Relaxed structures from a DFT study of P on N's site at the inversion domain boundary of the type IDB* on (10-10) in AlN (P63mc)

They can include metastable forms and reference structures, such as a clean host or a free molecule. Learned potentials proposed many of the starting structures, and made any amorphous part.

A guest at one site (Al168N167P), relaxed in r2SCAN:
336
Lattice="9.3213 0 0 0 9.9579 0 0 0 37.7299" pbc="T T T"
N 0.002 3.016 0.847
N 3.104 3.016 0.847
N 6.214 3.02 0.84
Al 0 4.915 0.844
Al 3.106 4.915 0.844
Al 6.214 4.915 0.838
N -0.001 7.995 0.838
N 3.107 7.995 0.838
N 6.214 7.996 0.825
Al 0.002 9.896 0.834
Al 3.104 9.896 0.834
Al 6.214 9.895 0.809
N 1.553 0.522 1.736
N 4.67 0.531 1.703
N 7.757 0.531 1.703
Al 1.553 2.42 1.746
Al 4.661 2.43 1.737
Al 7.766 2.43 1.737
N 1.553 5.503 1.741
N 4.663 5.502 1.737
N 7.765 5.502 1.737
Al 1.553 7.405 1.733
Al 4.665 7.4 1.721
Al 7.762 7.4 1.721
N 1.553 2.999 3.546
N 4.663 3.013 3.535
N 7.764 3.013 3.535
Al 1.553 4.899 3.533
Al 4.667 4.909 3.533
Al 7.761 4.909 3.533
N 1.553 7.993 3.529
N 4.67 7.994 3.508
N 7.757 7.994 3.508
Al 1.553 9.896 3.536
Al 4.686 9.894 3.476
Al 7.742 9.894 3.476
N 3.152 0.528 4.368
N 6.214 0.521 4.42
N 9.275 0.528 4.368
Al 3.11 2.433 4.45
Al 6.214 2.426 4.432
Al 9.317 2.433 4.45
N 3.109 5.492 4.414
N 6.214 5.506 4.441
N 9.319 5.492 4.414
Al 3.117 7.372 4.385
Al 6.214 7.403 4.419
Al 9.31 7.372 4.385
Al 3.351 9.794 6.09
Al 9.076 9.794 6.09
N 6.214 3.03 6.227
N 3.121 3.09 6.236
N 9.306 3.09 6.236
Al 6.214 4.912 6.248
Al 3.117 4.976 6.24
Al 9.31 4.976 6.24
N 3.175 7.925 6.17
N 9.253 7.925 6.17
N 6.214 8.013 6.216
Al 6.214 9.905 6.237
N 4.714 0.543 7.116
N 7.714 0.543 7.116
Al 4.656 2.467 7.11
Al 7.771 2.467 7.11
N 1.553 5.538 7.117
N 4.678 5.501 7.136
N 7.749 5.501 7.136
Al 4.687 7.4 7.106
Al 7.741 7.4 7.106
Al 1.553 7.534 7.101
P 1.553 0.365 7.169
Al 1.553 2.646 7.168
Al 4.654 0.649 9.01
Al 7.774 0.649 9.01
N 4.653 2.571 8.997
N 7.774 2.571 8.997
Al 1.553 5.646 9.004
Al 4.665 5.637 9.015
Al 7.762 5.637 9.015
N 1.553 7.548 9.006
N 4.659 7.564 8.988
N 7.769 7.564 8.988
N 1.553 2.663 9.079
Al 1.553 0.765 9.307
N 6.214 0.077 9.887
Al 3.133 3.196 9.904
Al 6.214 3.151 9.864
Al 9.294 3.196 9.904
N 6.214 5.046 9.887
N 3.116 5.074 9.892
N 9.311 5.074 9.892
Al 0.003 8.149 9.873
Al 3.103 8.149 9.873
Al 6.214 8.146 9.863
N 3.144 0.086 9.98
N 9.283 0.086 9.98
Al 6.214 0.673 11.688
N 3.114 2.581 11.7
N 6.214 2.573 11.675
N 9.313 2.58 11.7
Al 3.108 5.665 11.687
Al 6.214 5.655 11.681
Al 9.319 5.665 11.687
N 3.108 7.558 11.681
N 6.214 7.553 11.668
N 9.319 7.558 11.681
Al 3.137 0.682 11.751
Al 9.291 0.682 11.751
N 1.553 0.092 12.599
N 4.681 0.08 12.611
N 7.746 0.08 12.611
Al 1.553 3.169 12.584
Al 4.669 3.168 12.585
Al 7.759 3.168 12.585
N 1.553 5.068 12.576
N 4.663 5.067 12.579
N 7.765 5.066 12.579
Al 1.553 8.145 12.576
Al 4.664 8.139 12.577
Al 7.763 8.139 12.577
Al 1.553 0.676 14.39
Al 4.669 0.673 14.394
Al 7.758 0.673 14.394
N 1.553 2.575 14.378
N 4.664 2.573 14.379
N 7.764 2.573 14.379
Al 1.553 5.654 14.371
Al 4.661 5.652 14.373
Al 7.766 5.652 14.373
N 4.662 7.55 14.372
N 7.766 7.55 14.372
N 1.553 7.553 14.371
N 3.109 0.082 15.275
N 6.214 0.078 15.289
N 9.319 0.082 15.275
Al 3.108 3.162 15.27
Al 6.214 3.163 15.275
Al 9.32 3.162 15.27
N -0.001 5.061 15.266
N 3.107 5.061 15.266
N 6.214 5.061 15.269
Al 3.107 8.139 15.267
Al 6.214 8.138 15.271
Al 9.32 8.139 15.267
Al 3.107 0.669 17.066
Al 6.214 0.669 17.073
Al 9.32 0.669 17.066
N 3.107 2.568 17.062
N 6.214 2.568 17.066
N 9.32 2.568 17.062
Al -0.001 5.648 17.059
Al 3.107 5.648 17.059
Al 6.214 5.647 17.061
N -0.001 7.547 17.059
N 3.107 7.547 17.059
N 6.214 7.545 17.062
N 1.553 0.076 17.957
N 4.659 0.076 17.96
N 7.768 0.076 17.96
Al 1.553 3.157 17.955
Al 4.659 3.157 17.957
Al 7.768 3.157 17.957
N 1.553 5.056 17.953
N 4.659 5.056 17.954
N 7.768 5.056 17.954
Al 1.553 8.135 17.954
Al 4.66 8.135 17.956
Al 7.768 8.135 17.956
Al 1.553 0.663 19.748
N 1.553 2.563 19.746
N 4.66 2.563 19.748
N 7.768 2.563 19.748
Al 1.553 5.642 19.745
Al 4.66 5.642 19.746
Al 7.768 5.642 19.746
N 1.553 7.541 19.745
N 4.66 7.541 19.747
N 7.767 7.541 19.747
Al 4.659 0.663 19.751
Al 7.768 0.663 19.751
N 0 0.071 20.641
N 3.106 0.071 20.641
N 6.214 0.071 20.641
Al 0 3.152 20.64
Al 3.106 3.152 20.64
Al 6.214 3.152 20.64
N 0 5.051 20.639
N 3.106 5.051 20.639
N 6.214 5.051 20.639
Al 0 8.13 20.639
Al 3.106 8.13 20.639
Al 6.214 8.13 20.639
Al 0 0.657 22.434
Al 3.106 0.657 22.434
Al 6.214 0.657 22.434
N 0 2.557 22.432
N 3.106 2.557 22.432
N 6.214 2.557 22.432
Al 0 5.636 22.432
Al 3.106 5.636 22.432
Al 6.214 5.636 22.432
N 0 7.536 22.431
N 3.106 7.536 22.431
N 6.214 7.536 22.431
N 1.553 0.066 23.325
N 4.66 0.066 23.325
N 7.767 0.066 23.325
Al 1.553 3.149 23.32
Al 4.66 3.149 23.32
Al 7.767 3.149 23.32
N 1.553 5.045 23.324
N 4.66 5.045 23.324
N 7.767 5.045 23.324
Al 1.553 8.128 23.319
Al 4.66 8.128 23.319
Al 7.767 8.128 23.319
Al 1.553 0.656 25.123
Al 4.66 0.656 25.123
Al 7.767 0.656 25.123
N 1.553 2.545 25.113
N 4.66 2.545 25.112
N 7.767 2.545 25.112
Al 1.553 5.635 25.123
Al 4.66 5.635 25.123
Al 7.767 5.635 25.123
N 1.553 7.524 25.112
N 4.66 7.524 25.112
N 7.767 7.524 25.112
N -0.001 0.071 25.983
N 3.107 0.071 25.983
N 6.214 0.071 25.983
Al -0.001 3.13 25.978
Al 3.107 3.13 25.978
Al 6.214 3.13 25.978
N -0.001 5.05 25.983
N 3.107 5.05 25.983
N 6.214 5.05 25.983
Al -0.001 8.109 25.977
Al 3.107 8.109 25.977
Al 6.214 8.109 25.977
N -0.001 3.028 27.855
N 3.107 3.028 27.855
N 6.214 3.028 27.855
Al -0.001 4.948 27.861
Al 3.107 4.948 27.861
Al 6.214 4.948 27.861
N -0.001 8.007 27.855
N 3.107 8.007 27.855
N 6.214 8.007 27.855
Al -0.001 9.927 27.861
Al 3.107 9.927 27.861
Al 6.214 9.927 27.861
N 1.553 0.554 28.725
N 4.66 0.554 28.726
N 7.767 0.554 28.726
Al 1.553 2.443 28.715
Al 4.66 2.443 28.716
Al 7.767 2.443 28.716
N 1.553 5.532 28.726
N 4.66 5.532 28.727
N 7.767 5.532 28.727
Al 1.553 7.421 28.715
Al 4.66 7.421 28.715
Al 7.767 7.421 28.715
N 1.553 3.032 30.514
N 4.66 3.032 30.515
N 7.767 3.032 30.515
Al 1.553 4.928 30.519
Al 4.66 4.928 30.52
Al 7.767 4.928 30.52
N 1.553 8.011 30.513
N 4.66 8.011 30.514
N 7.767 8.011 30.514
Al 1.553 9.907 30.518
Al 4.66 9.907 30.518
Al 7.767 9.907 30.518
N 0 0.541 31.405
N 3.106 0.541 31.405
N 6.214 0.541 31.406
Al 0 2.442 31.406
Al 3.106 2.442 31.406
Al 6.214 2.442 31.406
N 0 5.52 31.408
N 3.106 5.52 31.408
N 6.214 5.52 31.408
Al 0 7.42 31.405
Al 3.106 7.42 31.405
Al 6.214 7.42 31.405
N 0 3.027 33.2
N 3.106 3.027 33.2
N 6.214 3.027 33.2
Al 0 4.926 33.199
Al 3.106 4.926 33.199
Al 6.214 4.926 33.2
N 0 8.006 33.197
N 3.106 8.006 33.197
N 6.214 8.006 33.198
Al 0 9.905 33.196
Al 3.106 9.905 33.196
Al 6.214 9.905 33.197
N 1.553 0.536 34.09
N 4.659 0.536 34.087
N 7.769 0.536 34.087
Al 1.553 2.435 34.093
Al 4.659 2.435 34.092
Al 7.768 2.436 34.092
N 1.553 5.515 34.094
N 4.66 5.515 34.092
N 7.768 5.515 34.092
Al 1.553 7.414 34.091
Al 4.659 7.414 34.089
Al 7.768 7.414 34.089
N 1.553 3.022 35.886
N 4.658 3.022 35.885
N 7.769 3.022 35.885
Al 1.553 4.921 35.886
Al 4.659 4.92 35.884
Al 7.769 4.92 35.884
N 1.553 8 35.883
N 4.658 8.001 35.88
N 7.769 8.001 35.88
Al 1.553 9.9 35.88
Al 4.657 9.9 35.876
Al 7.77 9.9 35.876
N 0.001 0.531 36.774
N 3.105 0.531 36.774
N 6.214 0.533 36.758
Al 0 2.43 36.782
Al 3.106 2.43 36.782
Al 6.214 2.432 36.776
N 0 5.509 36.781
N 3.107 5.509 36.781
N 6.214 5.509 36.776
Al 0 7.408 36.776
Al 3.106 7.408 36.776
Al 6.214 7.407 36.768

A guest at one site (Al168N167P), relaxed in r2SCAN:
336
Lattice="9.3213 0 0 0 9.9579 0 0 0 37.7299" pbc="T T T"
N -0.001 3.044 0.824
N 3.124 3.049 0.816
N 6.196 3.049 0.816
Al -0.001 4.947 0.839
Al 3.111 4.947 0.839
Al 6.209 4.947 0.839
N -0.001 8.024 0.845
N 3.111 8.023 0.839
N 6.209 8.023 0.839
Al -0.001 9.923 0.84
Al 3.113 9.921 0.836
Al 6.207 9.921 0.836
N 1.559 0.558 1.727
N 4.66 0.555 1.745
N 7.761 0.558 1.727
Al 1.576 2.459 1.686
Al 4.66 2.458 1.739
Al 7.744 2.459 1.686
N 1.556 5.535 1.731
N 4.66 5.534 1.747
N 7.764 5.535 1.731
Al 1.558 7.431 1.733
Al 4.66 7.434 1.744
Al 7.762 7.431 1.733
N 1.581 3.048 3.462
N 4.66 3.042 3.538
N 7.739 3.048 3.462
Al 4.66 4.939 3.544
Al 1.544 4.958 3.534
Al 7.776 4.958 3.534
N 1.581 8.032 3.522
N 4.66 8.025 3.538
N 7.739 8.032 3.522
Al 1.581 9.913 3.519
Al 4.66 9.931 3.545
Al 7.739 9.913 3.519
Al -0.001 2.36 4.184
N -0.001 0.488 4.388
Al 3.1 2.466 4.438
Al 6.22 2.466 4.438
N 3.103 5.522 4.443
N 6.217 5.522 4.443
N -0.001 5.639 4.382
Al 3.112 7.422 4.435
Al 6.208 7.422 4.435
Al -0.001 7.517 4.399
N 3.106 0.565 4.45
N 6.214 0.565 4.45
Al -0.001 5.306 6.234
N 3.135 8.037 6.224
N 6.185 8.037 6.224
N -0.001 8.055 6.235
Al 3.136 9.904 6.244
Al 6.184 9.904 6.244
Al -0.001 0.02 6.253
P -0.001 3.095 6.251
N 3.155 3.056 6.251
N 6.165 3.056 6.251
Al 3.096 4.955 6.258
Al 6.224 4.955 6.258
N 4.66 0.553 7.14
Al 4.66 2.472 7.135
N 4.66 5.519 7.122
N 1.596 5.653 7.123
N 7.724 5.653 7.123
Al 4.66 7.429 7.116
Al 1.582 7.552 7.143
Al 7.738 7.552 7.143
N 1.598 0.448 7.181
N 7.722 0.448 7.181
Al 1.769 2.348 7.249
Al 7.551 2.348 7.249
Al 4.66 0.632 9.028
N 4.66 2.556 9.023
Al 4.66 5.608 9.003
Al 1.557 5.653 8.997
Al 7.763 5.653 8.997
N 4.66 7.528 9.004
N 1.555 7.578 9.033
N 7.765 7.578 9.033
Al 1.562 0.568 9.072
Al 7.758 0.568 9.072
N 1.596 2.487 9.091
N 7.724 2.487 9.091
N -0.001 0.035 9.926
N 3.13 0.034 9.92
N 6.19 0.034 9.92
Al -0.001 3.119 9.857
Al 3.12 3.137 9.919
Al 6.2 3.137 9.919
N -0.001 5.025 9.853
N 3.101 5.031 9.88
N 6.219 5.031 9.88
Al -0.001 8.116 9.908
Al 3.123 8.112 9.896
Al 6.198 8.112 9.896
Al 3.114 0.646 11.706
Al 6.206 0.646 11.706
Al -0.001 0.656 11.705
N 3.117 2.544 11.709
N 6.203 2.544 11.709
N -0.001 2.551 11.681
Al -0.001 5.611 11.67
Al 3.106 5.623 11.683
Al 6.214 5.623 11.683
N -0.001 7.509 11.692
N 3.11 7.517 11.69
N 6.21 7.517 11.69
N 4.66 0.049 12.598
N 1.554 0.052 12.585
N 7.766 0.052 12.585
Al 1.552 3.132 12.58
Al 4.66 3.135 12.602
Al 7.768 3.132 12.58
N 1.552 5.031 12.571
N 4.66 5.034 12.577
N 7.768 5.03 12.571
Al 1.553 8.107 12.58
Al 4.66 8.108 12.587
Al 7.767 8.107 12.58
Al 1.553 0.644 14.377
Al 4.66 0.644 14.385
Al 7.767 0.644 14.377
N 1.552 2.543 14.374
N 4.66 2.543 14.388
N 7.768 2.543 14.374
Al 1.552 5.622 14.366
Al 4.66 5.624 14.372
Al 7.768 5.622 14.366
N 1.554 7.521 14.373
N 4.66 7.521 14.378
N 7.767 7.521 14.373
N -0.001 0.053 15.268
N 3.105 0.053 15.272
N 6.215 0.053 15.272
Al -0.001 3.134 15.267
Al 3.104 3.134 15.271
Al 6.216 3.134 15.271
N -0.001 5.033 15.262
N 3.105 5.033 15.263
N 6.215 5.033 15.263
Al -0.001 8.112 15.266
Al 3.106 8.112 15.269
Al 6.215 8.112 15.269
Al -0.001 0.645 17.059
Al 3.106 0.645 17.062
Al 6.215 0.645 17.062
N -0.001 2.544 17.059
N 3.105 2.544 17.062
N 6.215 2.544 17.062
Al -0.001 5.624 17.055
Al 3.106 5.624 17.056
Al 6.214 5.624 17.056
N -0.001 7.523 17.058
N 3.106 7.523 17.06
N 6.214 7.523 17.06
N 4.66 5.034 17.95
N 1.552 0.055 17.954
N 4.66 0.055 17.953
N 7.768 0.055 17.954
Al 1.552 3.135 17.954
Al 4.66 3.135 17.953
Al 7.768 3.135 17.954
N 1.552 5.034 17.95
N 7.768 5.034 17.95
Al 1.553 8.114 17.952
Al 4.66 8.114 17.952
Al 7.768 8.114 17.952
Al 1.553 0.646 19.744
Al 4.66 0.647 19.744
Al 7.768 0.646 19.744
N 1.553 2.546 19.745
N 4.66 2.546 19.744
N 7.768 2.546 19.745
Al 1.553 5.625 19.742
Al 4.66 5.625 19.742
Al 7.767 5.625 19.742
N 1.553 7.524 19.744
N 4.66 7.524 19.744
N 7.767 7.524 19.744
N -0.001 0.057 20.637
N 3.106 0.057 20.637
N 6.214 0.057 20.637
Al -0.001 3.137 20.637
Al 3.107 3.137 20.636
Al 6.214 3.137 20.636
N -0.001 5.036 20.636
N 3.107 5.036 20.635
N 6.214 5.036 20.635
Al -0.001 8.116 20.636
Al 3.107 8.116 20.636
Al 6.214 8.116 20.636
Al 0 0.647 22.43
Al 3.107 0.647 22.429
Al 6.214 0.647 22.429
N 0 2.547 22.429
N 3.107 2.547 22.428
N 6.214 2.547 22.428
Al 0 5.626 22.429
Al 3.107 5.626 22.428
Al 6.214 5.626 22.428
N 0 7.526 22.429
N 3.107 7.526 22.428
N 6.214 7.526 22.428
N 1.553 0.058 23.321
N 4.66 0.058 23.321
N 7.767 0.058 23.321
Al 1.553 3.141 23.316
Al 4.66 3.141 23.316
Al 7.767 3.141 23.316
N 1.553 5.037 23.32
N 4.66 5.037 23.32
N 7.767 5.037 23.32
Al 1.553 8.12 23.316
Al 4.66 8.12 23.316
Al 7.767 8.12 23.316
Al 1.553 0.652 25.119
Al 4.66 0.652 25.119
Al 7.767 0.652 25.119
N 1.553 2.541 25.11
N 4.66 2.541 25.11
N 7.767 2.541 25.11
Al 1.553 5.631 25.118
Al 4.66 5.631 25.118
Al 7.767 5.631 25.118
N 1.553 7.52 25.11
N 4.66 7.52 25.11
N 7.767 7.52 25.11
N 0 0.069 25.979
N 3.107 0.069 25.979
N 6.214 0.069 25.979
Al 0 3.128 25.974
Al 3.107 3.128 25.974
Al 6.214 3.128 25.974
N 0 5.048 25.979
N 3.107 5.048 25.979
N 6.214 5.048 25.979
Al 0 8.107 25.975
Al 3.107 8.107 25.975
Al 6.214 8.107 25.975
N -0.001 3.031 27.852
N 3.107 3.031 27.852
N 6.214 3.031 27.852
Al -0.001 4.951 27.857
Al 3.107 4.951 27.857
Al 6.214 4.951 27.857
N -0.001 8.01 27.853
N 3.107 8.01 27.853
N 6.214 8.01 27.853
Al -0.001 9.929 27.857
Al 3.107 9.929 27.857
Al 6.214 9.929 27.857
N 1.553 0.558 28.722
N 4.66 0.558 28.722
N 7.767 0.558 28.722
Al 1.553 2.447 28.712
Al 4.66 2.447 28.712
Al 7.767 2.447 28.712
N 1.553 5.537 28.722
N 4.66 5.537 28.722
N 7.767 5.537 28.722
Al 1.553 7.426 28.713
Al 4.66 7.426 28.713
Al 7.767 7.426 28.713
N 1.552 3.041 30.509
N 4.66 3.041 30.51
N 7.768 3.041 30.509
Al 1.553 4.938 30.516
Al 4.66 4.938 30.516
Al 7.768 4.938 30.516
N 1.553 8.02 30.511
N 4.66 8.02 30.512
N 7.768 8.02 30.511
Al 1.553 9.916 30.516
Al 4.66 9.916 30.516
Al 7.768 9.916 30.516
N -0.001 0.552 31.404
N 3.106 0.552 31.403
N 6.214 0.552 31.403
Al -0.001 2.453 31.402
Al 3.106 2.453 31.4
Al 6.214 2.453 31.4
N -0.001 5.531 31.404
N 3.106 5.532 31.403
N 6.214 5.532 31.403
Al -0.001 7.432 31.404
Al 3.106 7.432 31.403
Al 6.214 7.432 31.403
N -0.001 3.043 33.194
N 3.106 3.043 33.191
N 6.215 3.043 33.191
Al -0.001 4.942 33.197
Al 3.106 4.942 33.195
Al 6.214 4.942 33.195
N -0.001 8.021 33.198
N 3.106 8.021 33.196
N 6.214 8.021 33.196
Al -0.001 9.92 33.197
Al 3.106 9.92 33.195
Al 6.214 9.92 33.195
N 1.553 0.553 34.089
N 4.66 0.553 34.086
N 7.767 0.553 34.089
Al 1.553 2.453 34.086
Al 4.66 2.453 34.08
Al 7.767 2.453 34.086
N 1.553 5.533 34.09
N 4.66 5.534 34.087
N 7.767 5.533 34.09
Al 1.553 7.432 34.092
Al 4.66 7.432 34.088
Al 7.767 7.432 34.092
N 1.555 3.044 35.877
N 4.66 3.046 35.866
N 7.765 3.044 35.877
Al 1.554 4.944 35.882
Al 4.66 4.944 35.878
Al 7.766 4.944 35.882
N 1.553 8.023 35.884
N 4.66 8.023 35.88
N 7.767 8.023 35.884
Al 1.554 9.921 35.882
Al 4.66 9.92 35.877
Al 7.766 9.921 35.882
N -0.001 0.554 36.775
N 3.109 0.554 36.774
N 6.211 0.554 36.774
Al -0.001 2.453 36.765
Al 3.114 2.454 36.762
Al 6.206 2.454 36.762
N -0.001 5.535 36.775
N 3.109 5.535 36.775
N 6.212 5.535 36.775
Al -0.001 7.434 36.78
Al 3.108 7.433 36.777
Al 6.212 7.433 36.777

A guest at one site (Al168N167P), relaxed in r2SCAN:
336
Lattice="9.3213 0 0 0 9.9579 0 0 0 37.7299" pbc="T T T"
N 3.112 3.035 0.838
N 6.209 3.035 0.838
Al 0 4.925 0.842
Al 3.112 4.93 0.84
Al 6.208 4.93 0.84
N 0 8.021 0.843
N 3.116 8.015 0.828
N 6.205 8.015 0.828
Al 0 9.922 0.847
Al 3.131 9.914 0.791
Al 6.19 9.914 0.791
N 0 3.024 0.853
N 1.599 0.547 1.683
N 4.66 0.541 1.73
N 7.722 0.547 1.683
Al 4.66 2.447 1.743
N 1.555 5.528 1.719
N 7.765 5.528 1.719
Al 1.56 7.408 1.709
Al 4.66 7.422 1.74
Al 7.76 7.408 1.709
Al 1.561 2.456 1.755
Al 7.759 2.456 1.755
N 4.66 5.523 1.751
Al 1.759 9.817 3.416
Al 7.562 9.817 3.416
N 4.66 3.032 3.541
N 1.593 3.135 3.522
N 7.727 3.135 3.522
Al 4.66 4.925 3.549
Al 1.581 5.015 3.533
Al 7.739 5.015 3.533
N 1.6 7.94 3.513
N 7.721 7.94 3.513
N 4.66 8.017 3.536
Al 4.66 9.919 3.536
N 3.156 0.549 4.442
N 6.165 0.549 4.442
Al 3.099 2.452 4.435
Al 6.221 2.452 4.435
Al 0 2.788 4.45
Al 0 7.484 4.449
P 0 0.57 4.485
N 0 5.54 4.459
N 3.129 5.526 4.469
N 6.191 5.526 4.469
Al 3.133 7.403 4.454
Al 6.187 7.403 4.454
N 3.101 3.026 6.247
N 6.219 3.026 6.247
N 3.108 8.025 6.243
N 6.213 8.025 6.243
N 0 3.134 6.308
Al 3.113 4.919 6.266
Al 6.207 4.919 6.266
Al 0 5.005 6.302
N 0 7.944 6.316
Al 3.102 9.919 6.257
Al 6.219 9.919 6.257
Al 0 9.803 6.556
N 4.66 0.529 7.133
Al 4.66 2.444 7.118
Al 1.544 2.46 7.136
Al 7.777 2.46 7.136
N 4.66 5.515 7.134
Al 1.585 7.414 7.145
Al 4.66 7.443 7.123
Al 7.736 7.414 7.145
N 1.588 0.527 7.219
N 7.732 0.527 7.219
N 1.581 5.517 7.152
N 7.739 5.517 7.152
Al 4.66 0.638 9.017
N 1.555 2.578 9.026
N 4.66 2.561 9.004
N 7.766 2.578 9.026
Al 1.56 5.616 9.031
Al 4.66 5.623 9.015
Al 7.761 5.616 9.031
N 1.558 7.54 9.023
N 4.66 7.545 9.006
N 7.762 7.54 9.023
Al 1.574 0.664 9.074
Al 7.747 0.664 9.074
N 0 0.061 9.902
N 3.121 0.057 9.915
N 6.199 0.057 9.915
Al 0 3.156 9.885
Al 3.114 3.15 9.881
Al 6.207 3.15 9.881
N 0 5.043 9.893
N 3.114 5.038 9.895
N 6.206 5.038 9.895
Al 0 8.123 9.883
Al 3.111 8.126 9.884
Al 6.21 8.126 9.884
Al 0 0.659 11.698
Al 3.114 0.659 11.701
Al 6.206 0.659 11.701
N 0 2.556 11.684
N 3.11 2.556 11.683
N 6.211 2.556 11.683
Al 0 5.64 11.688
Al 3.109 5.637 11.689
Al 6.211 5.637 11.689
N 0 7.536 11.683
N 3.109 7.533 11.684
N 6.211 7.533 11.684
N 1.555 0.066 12.581
N 4.66 0.064 12.593
N 7.766 0.066 12.581
Al 1.554 3.144 12.575
Al 4.66 3.146 12.579
Al 7.766 3.144 12.575
N 1.554 5.045 12.576
N 4.66 5.045 12.581
N 7.767 5.045 12.576
Al 1.555 8.123 12.576
Al 4.66 8.122 12.58
Al 7.766 8.123 12.576
Al 1.553 0.656 14.373
Al 4.66 0.656 14.379
Al 7.767 0.656 14.373
N 1.554 2.555 14.369
N 4.66 2.555 14.372
N 7.767 2.555 14.369
Al 1.553 5.635 14.369
Al 4.66 5.634 14.372
Al 7.767 5.635 14.369
N 1.553 7.534 14.369
N 4.66 7.533 14.373
N 7.767 7.533 14.369
N 0 0.065 15.264
N 3.106 0.064 15.267
N 6.215 0.064 15.267
Al 0 3.145 15.262
Al 3.106 3.145 15.264
Al 6.214 3.145 15.264
N 0 5.044 15.262
N 3.106 5.044 15.264
N 6.214 5.044 15.264
Al 0 8.123 15.263
Al 3.106 8.123 15.265
Al 6.214 8.123 15.265
Al 0 0.654 17.056
Al 3.106 0.655 17.058
Al 6.214 0.655 17.058
N 0 2.554 17.054
N 3.106 2.554 17.056
N 6.214 2.554 17.056
Al 0 5.633 17.054
Al 3.106 5.633 17.055
Al 6.214 5.633 17.055
N 0 7.532 17.055
N 3.106 7.532 17.056
N 6.214 7.532 17.056
N 1.553 0.064 17.95
N 4.66 0.064 17.95
N 7.768 0.064 17.95
Al 1.553 3.144 17.949
Al 4.66 3.144 17.949
Al 7.768 3.144 17.949
N 1.553 5.043 17.948
N 4.66 5.043 17.948
N 7.768 5.043 17.948
Al 1.553 8.122 17.949
Al 4.66 8.122 17.949
Al 7.768 8.122 17.949
Al 1.553 0.653 19.741
Al 4.66 0.653 19.741
Al 7.768 0.653 19.741
N 1.553 2.553 19.74
N 4.66 2.553 19.74
N 7.767 2.553 19.74
Al 1.553 5.632 19.74
Al 4.66 5.632 19.74
Al 7.767 5.632 19.74
N 1.553 7.531 19.74
N 4.66 7.531 19.74
N 7.767 7.531 19.74
N 0 0.063 20.634
N 3.107 0.063 20.633
N 6.214 0.063 20.633
Al 0 3.143 20.633
Al 3.107 3.143 20.633
Al 6.214 3.143 20.633
N 0 5.042 20.633
N 3.107 5.042 20.633
N 6.214 5.042 20.633
Al 0 8.122 20.633
Al 3.107 8.122 20.633
Al 6.214 8.122 20.633
Al 0 0.651 22.427
Al 3.107 0.651 22.426
Al 6.214 0.651 22.426
N 0 2.551 22.425
N 3.107 2.551 22.425
N 6.214 2.551 22.425
Al 0 5.63 22.426
Al 3.107 5.63 22.426
Al 6.214 5.63 22.426
N 0 7.53 22.425
N 3.107 7.53 22.425
N 6.214 7.53 22.425
N 1.553 0.062 23.318
N 4.66 0.062 23.318
N 7.767 0.062 23.318
Al 1.553 3.144 23.313
Al 4.66 3.144 23.313
Al 7.767 3.144 23.313
N 1.553 5.041 23.318
N 4.66 5.041 23.318
N 7.767 5.041 23.318
Al 1.553 8.123 23.313
Al 4.66 8.123 23.313
Al 7.767 8.123 23.313
Al 1.553 0.654 25.116
Al 4.66 0.654 25.116
Al 7.767 0.654 25.116
N 1.553 2.543 25.107
N 4.66 2.543 25.107
N 7.767 2.543 25.107
Al 1.553 5.633 25.116
Al 4.66 5.633 25.116
Al 7.767 5.633 25.116
N 1.553 7.522 25.106
N 4.66 7.522 25.106
N 7.767 7.522 25.106
N 0 0.07 25.976
N 3.107 0.07 25.976
N 6.214 0.07 25.976
Al 0 3.129 25.972
Al 3.107 3.129 25.972
Al 6.214 3.129 25.972
N 0 5.049 25.977
N 3.107 5.049 25.977
N 6.214 5.049 25.977
Al 0 8.108 25.971
Al 3.107 8.108 25.972
Al 6.214 8.108 25.971
N 0 3.03 27.85
N 0 8.009 27.849
N 3.107 8.009 27.85
N 6.214 8.009 27.85
N 3.107 3.03 27.85
N 6.214 3.03 27.85
Al 0 4.95 27.855
Al 3.107 4.95 27.855
Al 6.214 4.95 27.855
Al 0 9.929 27.853
Al 3.107 9.929 27.854
Al 6.214 9.929 27.854
N 1.553 0.557 28.718
N 4.66 0.557 28.719
N 7.768 0.557 28.718
Al 1.553 2.446 28.71
Al 4.66 2.446 28.711
Al 7.768 2.446 28.71
N 1.553 5.536 28.72
N 4.66 5.536 28.721
N 7.767 5.536 28.72
Al 1.553 7.425 28.71
Al 4.66 7.425 28.71
Al 7.768 7.425 28.71
N 1.552 3.038 30.509
N 4.66 3.038 30.51
N 7.768 3.038 30.509
Al 1.553 4.934 30.514
Al 4.66 4.934 30.515
Al 7.768 4.934 30.514
N 1.552 8.017 30.508
N 4.66 8.017 30.509
N 7.768 8.017 30.508
Al 1.552 9.913 30.511
Al 4.66 9.914 30.512
Al 7.768 9.913 30.511
N 0 0.548 31.4
N 3.105 0.549 31.398
N 6.215 0.549 31.398
Al 0 2.449 31.402
Al 3.106 2.449 31.401
Al 6.215 2.449 31.401
N 0 5.527 31.404
N 3.106 5.527 31.402
N 6.214 5.527 31.402
Al 0 7.427 31.401
Al 3.106 7.427 31.399
Al 6.215 7.427 31.399
N 0 3.037 33.196
N 3.105 3.037 33.194
N 6.216 3.037 33.194
Al 0 4.936 33.197
Al 3.105 4.935 33.195
Al 6.215 4.935 33.195
N 0 8.015 33.194
N 3.105 8.016 33.192
N 6.215 8.016 33.192
Al 0 9.915 33.192
Al 3.104 9.915 33.188
Al 6.217 9.915 33.188
N 1.552 0.547 34.084
N 4.66 0.549 34.069
N 7.769 0.547 34.084
Al 1.552 2.447 34.091
Al 4.66 2.448 34.085
Al 7.768 2.447 34.091
N 1.553 5.526 34.091
N 4.66 5.526 34.085
N 7.767 5.526 34.091
Al 1.553 7.425 34.088
Al 4.66 7.424 34.081
Al 7.768 7.425 34.088
N 1.551 3.036 35.885
N 4.66 3.038 35.876
N 7.769 3.036 35.885
Al 1.553 4.934 35.884
Al 4.66 4.934 35.877
Al 7.768 4.934 35.884
N 1.553 8.014 35.881
N 4.66 8.014 35.871
N 7.767 8.014 35.881
Al 1.551 9.915 35.876
Al 4.66 9.913 35.852
Al 7.769 9.915 35.876
N 3.117 0.549 36.745
N 6.204 0.549 36.745
N 0 0.544 36.776
Al 0 2.442 36.784
Al 3.109 2.449 36.774
Al 6.212 2.449 36.774
N 0 5.524 36.78
N 3.109 5.523 36.776
N 6.211 5.523 36.776
Al 0 7.426 36.777
Al 3.11 7.421 36.768
Al 6.21 7.421 36.768
